Relaxed structures from a DFT study of C2H6 adsorbed on Co/Si-terminated CoSi2(110)

They can include metastable forms and reference structures, such as a clean host or a free molecule. Learned potentials proposed many of the starting structures, and made any amorphous part.

A slab (C2Co30H6Si60), relaxed in rev-vdW-DF2 with the first 54 atoms held:
98
Lattice="11.3475 0 0 -3.7825 10.6985 0 0 0 25" pbc="T T F"
Co 0 0 6
Si 6.935 0.446 6
Si 9.456 1.337 6
Co 5.043 1.783 6
Si 0.63 2.229 6
Si 3.152 3.12 6
Co -1.261 3.566 6
Si 5.674 4.012 6
Si 8.195 4.904 6
Co 3.783 5.349 6
Si -0.63 5.795 6
Si 1.891 6.687 6
Co -2.522 7.132 6
Si 4.413 7.578 6
Si 6.935 8.47 6
Co 2.522 8.915 6
Si -1.891 9.361 6
Si 0.63 10.253 6
Si 1.261 0.446 7.891
Co 8.195 0.892 7.891
Si 3.783 1.337 7.891
Si 6.304 2.229 7.891
Co 1.891 2.675 7.891
Si 8.826 3.12 7.891
Si 0 4.012 7.891
Co 6.935 4.458 7.891
Si 2.522 4.904 7.891
Si 5.043 5.795 7.891
Co 0.63 6.241 7.891
Si 7.565 6.687 7.891
Si -1.261 7.578 7.891
Co 5.674 8.024 7.891
Si 1.261 8.47 7.891
Si 3.782 9.361 7.891
Co -0.63 9.807 7.891
Si 6.304 10.253 7.891
Co 0 0 9.783
Si 6.935 0.446 9.783
Si 9.456 1.337 9.783
Co 5.043 1.783 9.783
Si 0.63 2.229 9.783
Si 3.152 3.12 9.783
Co -1.261 3.566 9.783
Si 5.674 4.012 9.783
Si 8.195 4.904 9.783
Co 3.783 5.349 9.783
Si -0.63 5.795 9.783
Si 1.891 6.687 9.783
Co -2.522 7.132 9.783
Si 4.413 7.578 9.783
Si 6.935 8.47 9.783
Co 2.522 8.915 9.783
Si -1.891 9.361 9.783
Si 0.63 10.253 9.783
Co 8.195 0.887 11.61
Co 6.933 4.458 11.616
Co 5.67 8.025 11.61
Si 1.25 0.436 11.691
Si 3.799 1.337 11.693
Si 6.303 2.227 11.695
Co 1.891 2.674 11.688
Si 8.826 3.117 11.692
Si -0.015 4.014 11.69
Si 2.534 4.91 11.692
Si 5.04 5.796 11.695
Co 0.632 6.245 11.67
Si 7.565 6.69 11.695
Si -1.276 7.575 11.694
Si 1.282 8.477 11.709
Si 3.772 9.358 11.713
Co -0.626 9.805 11.665
Si 6.306 10.252 11.695
Si 0.552 2.201 13.491
Si 3.228 3.144 13.494
Si -0.681 5.78 13.511
Si 1.933 6.692 13.508
Si -1.93 9.351 13.515
Si 0.658 10.268 13.514
Si 7.002 0.479 13.554
Si 9.396 1.312 13.568
Co 5.066 1.782 13.57
Co 10.063 3.562 13.56
Si 5.729 4.032 13.558
Si 8.139 4.888 13.556
Co 3.8 5.361 13.568
Co 8.807 7.131 13.566
Si 4.483 7.597 13.556
Si 6.87 8.441 13.565
Co 2.535 8.922 13.604
Co 7.547 10.683 13.563
H 2.593 8.881 15.718
H 4.582 10.242 16.544
H 4.837 8.51 16.838
C 2.742 9.105 16.803
H 2.1 9.969 17.028
C 4.208 9.373 17.107
H 2.353 8.228 17.343
H 4.358 9.576 18.177

A slab (C2Co30H6Si60), relaxed in rev-vdW-DF2 with the first 54 atoms held:
98
Lattice="11.3475 0 0 -3.7825 10.6985 0 0 0 25" pbc="T T F"
Co 0 0 6
Si 6.935 0.446 6
Si 9.456 1.337 6
Co 5.043 1.783 6
Si 0.63 2.229 6
Si 3.152 3.12 6
Co -1.261 3.566 6
Si 5.674 4.012 6
Si 8.195 4.904 6
Co 3.783 5.349 6
Si -0.63 5.795 6
Si 1.891 6.687 6
Co -2.522 7.132 6
Si 4.413 7.578 6
Si 6.935 8.47 6
Co 2.522 8.915 6
Si -1.891 9.361 6
Si 0.63 10.253 6
Si 1.261 0.446 7.891
Co 8.195 0.892 7.891
Si 3.783 1.337 7.891
Si 6.304 2.229 7.891
Co 1.891 2.675 7.891
Si 8.826 3.12 7.891
Si 0 4.012 7.891
Co 6.935 4.458 7.891
Si 2.522 4.904 7.891
Si 5.043 5.795 7.891
Co 0.63 6.241 7.891
Si 7.565 6.687 7.891
Si -1.261 7.578 7.891
Co 5.674 8.024 7.891
Si 1.261 8.47 7.891
Si 3.782 9.361 7.891
Co -0.63 9.807 7.891
Si 6.304 10.253 7.891
Co 0 0 9.783
Si 6.935 0.446 9.783
Si 9.456 1.337 9.783
Co 5.043 1.783 9.783
Si 0.63 2.229 9.783
Si 3.152 3.12 9.783
Co -1.261 3.566 9.783
Si 5.674 4.012 9.783
Si 8.195 4.904 9.783
Co 3.783 5.349 9.783
Si -0.63 5.795 9.783
Si 1.891 6.687 9.783
Co -2.522 7.132 9.783
Si 4.413 7.578 9.783
Si 6.935 8.47 9.783
Co 2.522 8.915 9.783
Si -1.891 9.361 9.783
Si 0.63 10.253 9.783
Co 1.89 2.675 11.615
Co 0.626 6.242 11.609
Co -0.631 9.803 11.609
Si 1.26 0.444 11.695
Co 8.195 0.891 11.688
Si 3.783 1.334 11.693
Si 6.289 2.231 11.69
Si 8.839 3.127 11.692
Si -0.003 4.013 11.695
Co 6.937 4.463 11.671
Si 2.522 4.907 11.695
Si 5.028 5.792 11.694
Si 7.586 6.695 11.71
Si -1.272 7.575 11.714
Co 5.678 8.022 11.665
Si 1.262 8.469 11.696
Si 3.772 9.351 11.691
Si 6.321 10.253 11.693
Si 6.855 0.418 13.491
Si 9.533 1.361 13.494
Si 5.622 3.997 13.51
Si 8.239 4.909 13.509
Si 4.374 7.568 13.515
Si 6.962 8.485 13.514
Co 5.019 1.779 13.56
Si 0.686 2.249 13.559
Si 3.094 3.105 13.557
Co -1.243 3.578 13.568
Co 3.764 5.348 13.566
Si -0.56 5.814 13.555
Si 1.826 6.658 13.565
Co -2.508 7.139 13.605
Co 2.504 8.9 13.564
Si -1.822 9.395 13.555
Si 0.569 10.226 13.57
Co -3.759 10.697 13.569
H -2.457 7.088 15.732
H -0.269 8.162 16.483
C -2.273 7.368 16.799
H -0.305 6.438 16.904
H -2.76 8.343 16.95
C -0.782 7.41 17.101
H 8.545 6.614 17.4
H -0.602 7.662 18.156

A slab (C2Co30H6Si60), relaxed in rev-vdW-DF2 with the first 54 atoms held:
98
Lattice="11.3475 0 0 -3.7825 10.6985 0 0 0 25" pbc="T T F"
Co 0 0 6
Si 6.935 0.446 6
Si 9.456 1.337 6
Co 5.043 1.783 6
Si 0.63 2.229 6
Si 3.152 3.12 6
Co -1.261 3.566 6
Si 5.674 4.012 6
Si 8.195 4.904 6
Co 3.783 5.349 6
Si -0.63 5.795 6
Si 1.891 6.687 6
Co -2.522 7.132 6
Si 4.413 7.578 6
Si 6.935 8.47 6
Co 2.522 8.915 6
Si -1.891 9.361 6
Si 0.63 10.253 6
Si 1.261 0.446 7.891
Co 8.195 0.892 7.891
Si 3.783 1.337 7.891
Si 6.304 2.229 7.891
Co 1.891 2.675 7.891
Si 8.826 3.12 7.891
Si 0 4.012 7.891
Co 6.935 4.458 7.891
Si 2.522 4.904 7.891
Si 5.043 5.795 7.891
Co 0.63 6.241 7.891
Si 7.565 6.687 7.891
Si -1.261 7.578 7.891
Co 5.674 8.024 7.891
Si 1.261 8.47 7.891
Si 3.782 9.361 7.891
Co -0.63 9.807 7.891
Si 6.304 10.253 7.891
Co 0 0 9.783
Si 6.935 0.446 9.783
Si 9.456 1.337 9.783
Co 5.043 1.783 9.783
Si 0.63 2.229 9.783
Si 3.152 3.12 9.783
Co -1.261 3.566 9.783
Si 5.674 4.012 9.783
Si 8.195 4.904 9.783
Co 3.783 5.349 9.783
Si -0.63 5.795 9.783
Si 1.891 6.687 9.783
Co -2.522 7.132 9.783
Si 4.413 7.578 9.783
Si 6.935 8.47 9.783
Co 2.522 8.915 9.783
Si -1.891 9.361 9.783
Si 0.63 10.253 9.783
Co 8.194 0.887 11.61
Co 6.933 4.458 11.615
Co 5.67 8.025 11.609
Si 1.25 0.436 11.691
Si 3.799 1.338 11.693
Si 6.303 2.228 11.695
Co 1.891 2.674 11.688
Si 8.826 3.117 11.692
Si -0.015 4.014 11.691
Si 2.534 4.911 11.692
Si 5.04 5.796 11.695
Co 0.632 6.245 11.668
Si 7.566 6.69 11.695
Si -1.276 7.574 11.694
Si 1.283 8.477 11.71
Si 3.772 9.357 11.714
Co -0.626 9.805 11.668
Si 6.305 10.251 11.695
Si 0.551 2.201 13.491
Si 3.228 3.145 13.494
Si -0.678 5.781 13.512
Si 1.93 6.689 13.509
Si -1.934 9.35 13.513
Si 0.664 10.269 13.513
Si 7.001 0.478 13.554
Si 9.395 1.312 13.568
Co 5.066 1.783 13.568
Co 10.062 3.563 13.56
Si 5.729 4.033 13.559
Si 8.137 4.887 13.556
Co 3.799 5.362 13.569
Co 8.808 7.13 13.566
Si 4.487 7.597 13.557
Si 6.869 8.44 13.566
Co 2.536 8.919 13.605
Co 7.546 10.684 13.563
H 2.539 8.995 15.727
H 4.939 9.457 16.459
C 2.868 8.864 16.788
H 7.65 0.098 16.92
H 3.075 7.792 16.917
C 4.081 9.73 17.093
H 1.996 9.13 17.403
H 4.39 9.618 18.143

A slab (C2Co30H6Si60), relaxed in rev-vdW-DF2 with the first 54 atoms held:
98
Lattice="11.3475 0 0 -3.7825 10.6985 0 0 0 25" pbc="T T F"
Co 0 0 6
Si 6.935 0.446 6
Si 9.456 1.337 6
Co 5.043 1.783 6
Si 0.63 2.229 6
Si 3.152 3.12 6
Co -1.261 3.566 6
Si 5.674 4.012 6
Si 8.195 4.904 6
Co 3.783 5.349 6
Si -0.63 5.795 6
Si 1.891 6.687 6
Co -2.522 7.132 6
Si 4.413 7.578 6
Si 6.935 8.47 6
Co 2.522 8.915 6
Si -1.891 9.361 6
Si 0.63 10.253 6
Si 1.261 0.446 7.891
Co 8.195 0.892 7.891
Si 3.783 1.337 7.891
Si 6.304 2.229 7.891
Co 1.891 2.675 7.891
Si 8.826 3.12 7.891
Si 0 4.012 7.891
Co 6.935 4.458 7.891
Si 2.522 4.904 7.891
Si 5.043 5.795 7.891
Co 0.63 6.241 7.891
Si 7.565 6.687 7.891
Si -1.261 7.578 7.891
Co 5.674 8.024 7.891
Si 1.261 8.47 7.891
Si 3.782 9.361 7.891
Co -0.63 9.807 7.891
Si 6.304 10.253 7.891
Co 0 0 9.783
Si 6.935 0.446 9.783
Si 9.456 1.337 9.783
Co 5.043 1.783 9.783
Si 0.63 2.229 9.783
Si 3.152 3.12 9.783
Co -1.261 3.566 9.783
Si 5.674 4.012 9.783
Si 8.195 4.904 9.783
Co 3.783 5.349 9.783
Si -0.63 5.795 9.783
Si 1.891 6.687 9.783
Co -2.522 7.132 9.783
Si 4.413 7.578 9.783
Si 6.935 8.47 9.783
Co 2.522 8.915 9.783
Si -1.891 9.361 9.783
Si 0.63 10.253 9.783
Co 1.891 2.68 11.61
Co 0.636 6.239 11.611
Co -0.629 9.807 11.617
Si 1.26 0.45 11.692
Co 8.195 0.893 11.688
Si 3.784 1.34 11.696
Si 6.286 2.23 11.694
Si 8.836 3.132 11.692
Si -0.003 4.013 11.696
Co 6.931 4.459 11.655
Si 2.535 4.907 11.716
Si 5.023 5.784 11.71
Si 7.581 6.687 11.695
Si -1.26 7.574 11.695
Co 5.672 8.018 11.673
Si 1.264 8.468 11.695
Si 3.77 9.355 11.691
Si 6.317 10.251 11.69
Si 6.858 0.424 13.495
Si 9.534 1.366 13.491
Si 5.664 4.002 13.517
Si 8.218 4.908 13.524
Si 4.366 7.57 13.506
Si 6.99 8.485 13.508
Co 0.023 0.005 13.559
Co 5.019 1.79 13.571
Si 0.688 2.257 13.57
Si 3.08 3.087 13.554
Co -1.247 3.584 13.565
Co 3.774 5.338 13.608
Si -0.564 5.823 13.565
Si 1.824 6.665 13.562
Co -2.502 7.128 13.566
Co 2.504 8.904 13.567
Si -1.838 9.373 13.555
Si 0.577 10.237 13.557
H 3.885 5.338 15.705
H 4.32 3.012 16.645
C 3.712 5.1 16.785
H 2.636 4.904 16.896
H 5.639 4.124 17.07
C 4.567 3.92 17.218
H 3.96 6.022 17.33
H 4.413 3.691 18.282

A slab (C2Co30H6Si60), relaxed in rev-vdW-DF2 with the first 54 atoms held:
98
Lattice="11.3475 0 0 -3.7825 10.6985 0 0 0 25" pbc="T T F"
Co 0 0 6
Si 6.935 0.446 6
Si 9.456 1.337 6
Co 5.043 1.783 6
Si 0.63 2.229 6
Si 3.152 3.12 6
Co -1.261 3.566 6
Si 5.674 4.012 6
Si 8.195 4.904 6
Co 3.783 5.349 6
Si -0.63 5.795 6
Si 1.891 6.687 6
Co -2.522 7.132 6
Si 4.413 7.578 6
Si 6.935 8.47 6
Co 2.522 8.915 6
Si -1.891 9.361 6
Si 0.63 10.253 6
Si 1.261 0.446 7.891
Co 8.195 0.892 7.891
Si 3.783 1.337 7.891
Si 6.304 2.229 7.891
Co 1.891 2.675 7.891
Si 8.826 3.12 7.891
Si 0 4.012 7.891
Co 6.935 4.458 7.891
Si 2.522 4.904 7.891
Si 5.043 5.795 7.891
Co 0.63 6.241 7.891
Si 7.565 6.687 7.891
Si -1.261 7.578 7.891
Co 5.674 8.024 7.891
Si 1.261 8.47 7.891
Si 3.782 9.361 7.891
Co -0.63 9.807 7.891
Si 6.304 10.253 7.891
Co 0 0 9.783
Si 6.935 0.446 9.783
Si 9.456 1.337 9.783
Co 5.043 1.783 9.783
Si 0.63 2.229 9.783
Si 3.152 3.12 9.783
Co -1.261 3.566 9.783
Si 5.674 4.012 9.783
Si 8.195 4.904 9.783
Co 3.783 5.349 9.783
Si -0.63 5.795 9.783
Si 1.891 6.687 9.783
Co -2.522 7.132 9.783
Si 4.413 7.578 9.783
Si 6.935 8.47 9.783
Co 2.522 8.915 9.783
Si -1.891 9.361 9.783
Si 0.63 10.253 9.783
Co 8.197 0.897 11.612
Co 6.938 4.457 11.611
Co 5.675 8.023 11.616
Si 1.244 0.445 11.693
Si 3.792 1.347 11.691
Si 6.302 2.23 11.695
Co 1.885 2.677 11.668
Si 8.837 3.126 11.715
Si -0.023 4.006 11.71
Si 2.536 4.908 11.694
Si 5.042 5.792 11.695
Co 0.629 6.237 11.663
Si 7.57 6.685 11.696
Si -1.273 7.57 11.692
Si 1.276 8.467 11.69
Si 3.783 9.365 11.692
Co -0.631 9.807 11.687
Si 6.306 10.254 11.695
Si 0.593 2.211 13.509
Si 3.196 3.133 13.511
Si -0.661 5.796 13.509
Si 1.934 6.699 13.515
Si -1.966 9.336 13.493
Si 0.709 10.28 13.49
Si 6.993 0.469 13.568
Si 9.39 1.308 13.559
Co 5.061 1.798 13.563
Co 10.072 3.567 13.607
Si 5.736 4.041 13.566
Si 8.12 4.883 13.557
Co 3.799 5.353 13.566
Co 8.811 7.117 13.57
Si 4.47 7.594 13.556
Si 6.88 8.446 13.56
Co 2.545 8.918 13.56
Co 7.541 10.697 13.569
H -1.193 3.635 15.702
H 8.977 5.676 16.665
C 9.886 3.699 16.787
H 8.946 3.143 16.912
H -0.638 5.699 17.061
C -1.579 5.151 17.223
H -0.661 3.164 17.319
H -1.827 5.221 18.293
